Relaxed structures: In0.1875Ga0.8125As0.5625P0.4375/Al0.5Ga0.5As on GaAs(001)

Each layer is strained to the substrate's lattice, and an alloy is one quasirandom cell.

A superlattice of the two layers (Al12As37Ga32In4P11), relaxed in r2SCAN:
96
Lattice="7.9917 0 0 0 7.9917 0 0 0 33.864" pbc="T T T"
Ga 0.004 3.991 0.712
Ga 3.991 4.001 0.67
Ga 3.951 7.976 0.748
In 0.049 0.007 0.755
As 2.027 3.996 2.121
As 5.966 3.989 2.104
As 5.899 0 2.202
P 2.102 7.983 2.225
Ga 2.083 1.975 3.536
Ga 5.919 2.017 3.565
Ga 2.042 6.007 3.555
Ga 5.964 5.967 3.552
P 7.983 5.927 4.809
As 0.009 2.061 4.866
P 4.018 5.996 4.918
P 3.995 1.984 4.962
Ga 4.006 4.011 6.221
Ga 7.976 4.067 6.254
Ga 4.017 7.961 6.312
In 7.969 7.922 6.359
As 2.019 4.103 7.605
As 5.962 4.013 7.692
P 2.113 7.878 7.708
P 5.878 7.98 7.799
In 2.031 1.987 9.088
Ga 5.939 1.979 9.107
Ga 2.091 6.002 9.127
Ga 5.906 6.017 9.145
As 0.01 5.935 10.446
As 7.895 2.068 10.54
P 3.991 5.999 10.573
As 4.073 1.991 10.671
Ga 7.973 4.027 11.968
Ga 4.009 4.069 11.964
Ga 3.977 7.918 12.015
In 0.032 7.971 12.047
As 2.005 4.017 13.372
As 5.984 4.041 13.411
P 2.112 7.972 13.475
As 5.894 7.957 13.509
Ga 2.075 1.979 14.766
Ga 5.926 2.023 14.812
Ga 2.02 6.014 14.83
Ga 5.984 5.976 14.909
As 0.014 1.991 16.133
P 3.989 2.018 16.184
P 0.023 6.003 16.172
P 3.982 5.978 16.203
Ga 3.994 0.002 17.496
Ga 0.018 4.033 17.51
Ga 3.984 3.999 17.524
Al 0.008 7.956 17.523
As 5.992 0 18.923
As 6 3.998 18.922
As 2.005 7.99 18.935
As 1.998 4 18.951
Al 5.996 2 20.345
Ga 5.987 5.992 20.345
Al 1.998 1.997 20.352
Al 2.005 5.997 20.356
As 3.999 1.998 21.767
As 7.99 1.997 21.768
As -0.001 5.998 21.766
As 3.998 5.997 21.778
Al 3.999 0.003 23.196
Al 7.989 0 23.189
Ga 3.999 3.997 23.195
Al 7.99 3.999 23.182
As 1.995 0.002 24.606
As 5.997 0.002 24.608
As 1.994 3.995 24.608
As 5.998 3.995 24.61
Al 1.994 1.998 26.028
Ga 5.994 1.998 26.033
Ga 1.996 5.993 26.029
Ga 5.994 5.995 26.029
As 3.994 1.991 27.441
As 3.997 6 27.441
As 0 1.997 27.451
As 7.989 5.996 27.453
Ga 4.001 3.997 28.842
Al 7.989 0.001 28.872
Ga 7.985 3.997 28.871
Ga 3.997 7.99 28.872
As 1.993 0.001 30.292
As 5.996 0.003 30.297
As 2.017 3.993 30.263
As 5.973 3.99 30.285
Al 2.017 2.011 31.696
Al 5.969 2 31.721
Al 2.008 5.979 31.684
Ga 5.98 5.988 31.706
As 0.008 2.082 33.069
As 0.01 5.911 33.08
As 3.981 6.007 33.137
As 3.981 1.976 33.155
